Relaxed crystal structures

Re2PCl13 (P21/m), relaxed in r2SCAN+rVV10:
{"group": "P2_1/m", "cell": {"a": 8.596, "b": 10.427, "c": 9.301, "beta": 99.82}, "sites": [["Re", "2e", 0.1713, 0.25, 0.095], ["Re", "2e", 0.3255, 0.25, 0.8653], ["P", "2e", 0.7431, 0.25, 0.5084], ["Cl", "2e", 0.1958, 0.25, 0.6248], ["Cl", "2e", 0.4579, 0.25, 0.1157], ["Cl", "2e", 0.5136, 0.25, 0.4786], ["Cl", "2e", 0.8227, 0.25, 0.7165], ["Cl", "2e", 0.8998, 0.25, 0.0699], ["Cl", "4f", 0.1473, 0.0806, 0.9145], ["Cl", "4f", 0.1846, 0.5976, 0.5833], ["Cl", "4f", 0.1937, 0.0934, 0.2719], ["Cl", "4f", 0.4944, 0.0915, 0.818]]}

Cu2ReCl6 (P-3), relaxed in r2SCAN+rVV10:
{"group": "P-3", "cell": {"a": 6.188, "c": 5.796}, "sites": [["Re", "1a", 0, 0, 0], ["Cu", "2d", "1/3", "2/3", 0.2168], ["Cl", "6g", 0.3201, 0.018, 0.238]]}

Cu2ReCl6 (P-31c), relaxed in r2SCAN+rVV10:
{"group": "P-31c", "cell": {"a": 6.226, "c": 11.624}, "sites": [["Re", "2a", 0, 0, 0.25], ["Cu", "4f", "1/3", "2/3", 0.3626], ["Cl", "12i", 0.3147, 0.0126, 0.3694]]}

SnReCl6 (P-31c), relaxed in r2SCAN+rVV10:
{"group": "P-31c", "cell": {"a": 6.709, "c": 11.624}, "sites": [["Re", "2a", 0, 0, 0.25], ["Sn", "2c", "1/3", "2/3", 0.25], ["Cl", "12i", 0.2901, 0.0051, 0.3679]]}

SnReCl6 (P-3), relaxed in r2SCAN+rVV10:
{"group": "P-3", "cell": {"a": 6.672, "c": 11.432}, "sites": [["Re", "2c", 0, 0, 0.2536], ["Sn", "2d", "1/3", "2/3", 0.2884], ["Cl", "6g", 0.3226, 0.083, 0.3677], ["Cl", "6g", 0.675, 0.9205, 0.1337]]}

HgReCl6 (P-31c), relaxed in r2SCAN+rVV10:
{"group": "P-31c", "cell": {"a": 6.49, "c": 11.591}, "sites": [["Re", "2a", 0, 0, 0.25], ["Hg", "2c", "1/3", "2/3", 0.25], ["Cl", "12i", 0.2965, 0.0013, 0.3683]]}

HgReCl6 (R3), relaxed in r2SCAN+rVV10:
{"group": "R3", "cell": {"a": 6.506, "c": 16.831}, "sites": [["Hg", "3a", 0, 0, 0], ["Re", "3a", 0, 0, 0.3233], ["Cl", "9b", 0.0138, 0.7121, 0.4055], ["Cl", "9b", 0.0448, 0.365, 0.9096]]}

Tl2Re3Cl18 (P1), relaxed in r2SCAN+rVV10:
{"group": "P1", "cell": {"a": 11.046, "b": 11.032, "c": 6.745, "alpha": 73.98, "beta": 123.4, "gamma": 120.17}, "sites": [["Tl", "1a", 0.3333, 0.6667, 0], ["Tl", "1a", 0.6753, 0.3306, 0.0246], ["Re", "1a", 0.3141, -0.0011, 0.0001], ["Re", "1a", -0.0003, 0.3119, 0.002], ["Re", "1a", 0.6826, 0.6808, 0.0004], ["Cl", "1a", 0.3099, 0.1022, 0.2436], ["Cl", "1a", 0.9761, 0.122, 0.243], ["Cl", "1a", 0.9534, 0.7683, 0.2411], ["Cl", "1a", 0.604, 0.0901, 0.2463], ["Cl", "1a", 0.99, 0.4288, 0.2471], ["Cl", "1a", 0.6495, 0.4722, 0.2463], ["Cl", "1a", 0.2988, 0.7952, 0.2398], ["Cl", "1a", 0.2831, 0.4216, 0.2404], ["Cl", "1a", 0.6559, 0.776, 0.2414], ["Cl", "1a", 0.0124, 0.2159, 0.7611], ["Cl", "1a", 0.0434, 0.9016, 0.7628], ["Cl", "1a", 0.6966, 0.8711, 0.7589], ["Cl", "1a", 0.0181, 0.5192, 0.7564], ["Cl", "1a", 0.3389, 0.8982, 0.754], ["Cl", "1a", 0.3917, 0.5724, 0.7552], ["Cl", "1a", 0.7163, 0.2237, 0.7639], ["Cl", "1a", 0.3509, 0.2016, 0.7634], ["Cl", "1a", 0.69, 0.5653, 0.7606]]}

HgReCl6 (P-31c), relaxed in r2SCAN+rVV10:
{"group": "P-31c", "cell": {"a": 6.513, "c": 11.283}, "sites": [["Hg", "2a", 0, 0, 0.25], ["Re", "2c", "1/3", "2/3", 0.25], ["Cl", "12i", 0.6285, 0.6677, 0.3716]]}

ZnReCl6 (P-31c), relaxed in r2SCAN+rVV10:
{"group": "P-31c", "cell": {"a": 6.124, "c": 11.453}, "sites": [["Zn", "2a", 0, 0, 0.25], ["Re", "2c", "1/3", "2/3", 0.25], ["Cl", "12i", 0.6552, 0.6798, 0.3685]]}

HgReCl6 (R-3), relaxed in r2SCAN+rVV10:
{"group": "R-3", "cell": {"a": 6.161, "c": 17.055}, "sites": [["Re", "3a", 0, 0, 0], ["Hg", "3b", 0, 0, 0.5], ["Cl", "18f", 0.3262, 0.0258, 0.0786]]}

HgReCl6 (C2), relaxed in r2SCAN+rVV10:
{"group": "C2", "cell": {"a": 6.531, "b": 11.225, "c": 6.102, "beta": 111.36}, "sites": [["Re", "2a", 0, 0, 0], ["Hg", "2a", 0, 0.6676, 0], ["Cl", "4c", 0.2251, 0.8514, 0.2474], ["Cl", "4c", 0.2257, 0.1474, 0.2453], ["Cl", "4c", 0.7792, 0.998, 0.2306]]}

HgReCl6 (P3112), relaxed in r2SCAN+rVV10:
{"group": "P3_112", "cell": {"a": 6.501, "c": 17.121}, "sites": [["Re", "3a", 0.1105, 0.8895, "1/3"], ["Hg", "3a", 0.4446, 0.5554, "1/3"], ["Cl", "6c", 0.407, 0.8921, 0.4136], ["Cl", "6c", 0.1114, 0.1877, 0.4118], ["Cl", "6c", 0.8179, 0.5968, 0.4148]]}
